Relaxed crystal structures

Tl2PbZrS4 (C2/c), relaxed in PBE:
{"group": "C2/c", "cell": {"a": 15.634, "b": 8.31, "c": 6.88, "beta": 108.76}, "sites": [["Tl", "8f", 0.2515, 0.128, 0.2388], ["Pb", "4e", 0, 0.8741, 0.25], ["Zr", "4e", 0, 0.3766, 0.25], ["S", "8f", 0.0956, 0.3972, 0.0018], ["S", "8f", 0.1051, 0.161, 0.4616]]}

PbGeS3 (P21/c), relaxed in PBE:
{"group": "P2_1/c", "cell": {"a": 7.625, "b": 10.675, "c": 6.965, "beta": 104.89}, "sites": [["Pb", "4e", 0.6254, 0.4209, 0.2773], ["Ge", "4e", 0.191, 0.2887, 0.0134], ["S", "4e", 1.0013, 0.2279, 0.2018], ["S", "4e", 0.2766, 0.4865, 0.079], ["S", "4e", 0.4412, 0.1731, 0.0921]]}

PbS2O3 (P-1), relaxed in PBE:
{"group": "P-1", "cell": {"a": 4.813, "b": 6.049, "c": 7.995, "alpha": 102, "beta": 108.25, "gamma": 81.53}, "sites": [["Pb", "2i", 0.544, 0.3002, 0.22], ["S", "2i", 0.1207, 0.8062, 0.1938], ["S", "2i", 0.1029, 0.5991, 0.3668], ["O", "2i", -0.1851, 0.8769, 0.091], ["O", "2i", 0.2813, 0.6575, 0.0732], ["O", "2i", 0.2755, 1.0057, 0.3003]]}

PbS3O6 (C2), relaxed in PBE:
{"group": "C2", "cell": {"a": 7.935, "b": 9.166, "c": 5.322, "beta": 102.99}, "sites": [["Pb", "2a", 0, 0, 0], ["S", "2b", 0, 0.495, 0.5], ["S", "4c", 0.1962, 0.353, 0.422], ["O", "4c", 0.1156, 0.2188, 0.302], ["O", "4c", 0.1829, 0.8252, 0.3275], ["O", "4c", 0.23, 0.9477, 0.7498]]}

Pb2S4O6(SO4) (C2), relaxed in PBE:
{"group": "C2", "cell": {"a": 5.657, "b": 8.669, "c": 12.324, "beta": 98.91}, "sites": [["Pb", "4c", 0.0979, 0, 0.1697], ["S", "2a", 0, 0.3636, 0], ["S", "4c", 0.1106, 0.6151, 0.3269], ["S", "4c", 0.16, 0.7555, 0.4745], ["O", "4c", -0.0147, 0.2693, 0.0997], ["O", "4c", 0.2198, 0.4652, 1.0189], ["O", "4c", -0.0148, 0.7131, 0.236], ["O", "4c", 0.3633, 0.5845, 0.3164], ["O", "4c", 0.9657, 0.4778, 0.3411]]}

PbSO4 (Cmcm), relaxed in PBE:
{"group": "Cmcm", "cell": {"a": 5.549, "b": 8.726, "c": 8.371}, "sites": [["Pb", "4a", 0, 0, 0], ["S", "4c", 0, 0.3691, 0.25], ["O", "8f", 0, 0.277, 0.1008], ["O", "8g", 0.2215, 0.4704, 0.25]]}

Pb2S4O6(SO4) (C2), relaxed in PBE:
{"group": "C2", "cell": {"a": 8.671, "b": 5.433, "c": 12.639, "beta": 95.29}, "sites": [["Pb", "4c", 0.7176, 0, 0.1599], ["S", "2a", 0, -0.0001, 0], ["S", "4c", 0.4244, 0.9829, 0.3181], ["S", "4c", 0.3964, 0.2111, 0.4591], ["O", "4c", 0.9892, 0.1575, 0.0966], ["O", "4c", 0.143, 0.8425, 0.0123], ["O", "4c", 0.4183, 0.1656, 0.2289], ["O", "4c", 0.29, 0.8143, 0.3082], ["O", "4c", 0.5764, 0.8609, 0.3314]]}

Pb2S6O6(SO4) (C2), relaxed in PBE:
{"group": "C2", "cell": {"a": 8.881, "b": 5.504, "c": 15.389, "beta": 93.51}, "sites": [["Pb", "4c", 0.7163, 0, 0.1294], ["S", "2a", 0, -0.001, 0], ["S", "4c", 0.4121, 0.9838, 0.2595], ["S", "4c", 0.3744, 0.168, 0.3797], ["S", "4c", 0.3894, 0.9033, 0.4721], ["O", "4c", 0.9826, 0.1545, 0.0788], ["O", "4c", 0.1391, 0.8432, 0.0113], ["O", "4c", 0.4026, 0.1898, 0.1964], ["O", "4c", 0.2883, 0.8059, 0.2457], ["O", "4c", 0.5631, 0.8732, 0.2648]]}

Pb2SiS4 (P21), relaxed in PBE:
{"group": "P2_1", "cell": {"a": 6.623, "b": 7.209, "c": 8.019, "beta": 93.7}, "sites": [["Pb", "2a", 0.7138, 0.27, 0.4746], ["Pb", "2a", 0.7685, 0.8692, 0.0884], ["Si", "2a", 0.2033, 0.1928, 0.2976], ["S", "2a", 0.1396, 0.1501, 0.5524], ["S", "2a", 0.9247, 0.222, 0.1417], ["S", "2a", 0.3679, 0.9556, 0.2234], ["S", "2a", 0.3645, 0.4419, 0.2525]]}

Sr3PbS4 (Pm-3m), relaxed in PBE:
{"group": "Pm-3m", "cell": {"a": 6.044}, "sites": [["Pb", "1a", 0, 0, 0], ["Sr", "3c", 0, 0.5, 0.5], ["S", "3d", 0.5, 0, 0], ["S", "1b", 0.5, 0.5, 0.5]]}

Pb2(SO4)(S2O3) (Cm), relaxed in PBE:
{"group": "Cm", "cell": {"a": 6.855, "b": 7.413, "c": 8.634, "beta": 91.54}, "sites": [["Pb", "2a", 0.348, 0, 0.79], ["Pb", "2a", 0.6763, 0, 0.226], ["S", "2a", 0.1884, 0, 0.221], ["S", "2a", 0.8155, 0, 0.7925], ["S", "2a", 0.3456, 0, 0.4218], ["O", "4b", 0.0615, 0.163, 0.2073], ["O", "4b", 0.9451, 0.1624, 0.7991], ["O", "2a", 0.3386, 0, 0.0961], ["O", "2a", 0.6836, 0, 0.6525], ["O", "2a", 0.6801, 0, 0.9301]]}
